Relaxed point defects in La4Cu4O4SeS3 (P4mm)

Each is one defect in a periodic cell, named by the atoms that it adds and removes. Nearby atoms may have rearranged, and its site needn't be the most stable one. Unless it was free, the lattice is the bulk crystal's, which may come from another functional.

Cu in place of one La atom (Cu17La15O16S12Se4, charge -2), loosely relaxed in r2SCAN:
64
Lattice="-11.3236 0 0 0 -11.3236 0 -5.6618 -5.6618 8.5961" pbc="T T T"
Cu -8.495 -8.495 0.996
O -4.24 -9.908 1.194
O -1.432 -9.91 1.186
O -4.232 -7.085 1.191
O -1.421 -7.087 1.192
O -4.251 -4.251 1.181
O -1.413 -4.253 1.177
O -9.904 -4.243 1.192
O -7.081 -4.235 1.183
O -9.907 -1.433 1.19
O -7.085 -1.425 1.192
O -4.254 -1.413 1.18
O -1.414 -1.417 1.181
O -9.97 -9.974 1.305
O -7.038 -9.954 1.296
O -9.951 -7.042 1.298
O -7.018 -7.02 1.303
La -2.834 -11.325 2.43
La -2.834 -5.663 2.425
La -11.328 -2.834 2.431
La -5.667 -2.832 2.429
La -8.501 -11.325 2.474
La -11.328 -8.503 2.471
La -5.666 -8.488 2.468
La -8.489 -5.662 2.467
S -8.499 -8.494 4.123
S -2.829 -8.493 4.073
S -8.494 -2.834 4.074
S -2.832 -2.836 4.102
Se -11.347 -11.347 4.183
Se -5.655 -11.33 4.164
Se -11.341 -5.647 4.155
Se -5.642 -5.642 4.186
Cu -9.824 -12.829 5.586
Cu -7.163 -12.829 5.595
Cu -4.159 -12.826 5.601
Cu -12.83 -9.822 5.588
Cu -9.837 -9.843 5.591
Cu -7.157 -9.831 5.58
Cu -4.154 -9.822 5.595
Cu -12.83 -7.164 5.593
Cu -7.15 -7.154 5.59
Cu -4.157 -7.163 5.587
Cu -9.85 -7.14 5.559
Cu -12.831 -4.157 5.615
Cu -9.821 -4.155 5.592
Cu -7.165 -4.155 5.59
Cu -12.874 -12.877 5.672
Cu -4.115 -4.117 5.673
S -11.284 -14.164 6.892
S -5.695 -14.155 6.89
S -14.154 -11.292 6.889
S -8.487 -11.331 6.888
S -11.319 -8.493 6.883
S -5.657 -8.502 6.887
S -14.148 -5.704 6.895
S -8.497 -5.67 6.882
La -16.921 -16.925 8.533
La -11.395 -16.917 8.534
La -8.495 -14.158 8.535
La -16.911 -11.4 8.538
La -11.386 -11.397 8.534
La -14.156 -8.497 8.535
La -8.496 -8.495 8.532

Cu in place of one La atom (Cu17La15O16S12Se4, charge -1, atomic moments summing to 1 μB), loosely relaxed in r2SCAN:
64
Lattice="-11.3236 0 0 0 -11.3236 0 -5.6618 -5.6618 8.5961" pbc="T T T"
Cu -8.496 -8.501 1.036
O -4.261 -9.905 1.2
O -1.404 -9.905 1.195
O -4.262 -7.086 1.199
O -1.403 -7.087 1.199
O -9.903 -4.265 1.199
O -7.085 -4.264 1.196
O -4.258 -4.259 1.167
O -1.408 -4.258 1.165
O -9.904 -1.406 1.198
O -7.085 -1.406 1.2
O -4.257 -1.408 1.168
O -1.408 -1.409 1.167
O -9.875 -9.877 1.278
O -7.117 -9.876 1.279
O -9.872 -7.121 1.272
O -7.119 -7.12 1.273
La -2.833 -11.335 2.425
La -2.834 -5.65 2.423
La -11.339 -2.832 2.424
La -5.654 -2.833 2.424
La -8.498 -11.353 2.512
La -11.354 -8.496 2.511
La -5.64 -8.492 2.51
La -8.495 -5.639 2.509
S -2.83 -8.492 4.063
Se -11.332 -5.654 4.149
S -8.493 -2.833 4.063
S -2.831 -2.834 4.094
Se -11.338 -11.336 4.162
Se -5.66 -11.327 4.153
S -8.499 -8.492 4.16
Se -5.655 -5.653 4.159
Cu -9.822 -12.829 5.579
Cu -7.165 -12.829 5.593
Cu -4.155 -12.832 5.599
Cu -9.851 -9.858 5.617
Cu -12.832 -9.818 5.583
Cu -7.151 -9.837 5.586
Cu -4.155 -9.82 5.591
Cu -12.828 -7.167 5.592
Cu -4.157 -7.163 5.579
Cu -9.853 -7.136 5.581
Cu -7.132 -7.138 5.615
Cu -12.835 -4.152 5.607
Cu -9.817 -4.157 5.591
Cu -7.167 -4.154 5.583
Cu -4.13 -4.133 5.648
Cu -12.861 -12.863 5.657
S -11.282 -14.164 6.879
S -5.696 -14.158 6.878
S -14.154 -11.289 6.878
S -8.485 -11.342 6.895
S -11.33 -8.494 6.894
S -5.646 -8.501 6.894
S -14.148 -5.703 6.879
S -8.494 -5.658 6.892
La -16.912 -16.917 8.531
La -11.397 -16.915 8.533
La -8.495 -14.158 8.538
La -16.91 -11.404 8.53
La -11.398 -11.403 8.531
La -14.155 -8.496 8.539
La -8.495 -8.495 8.522
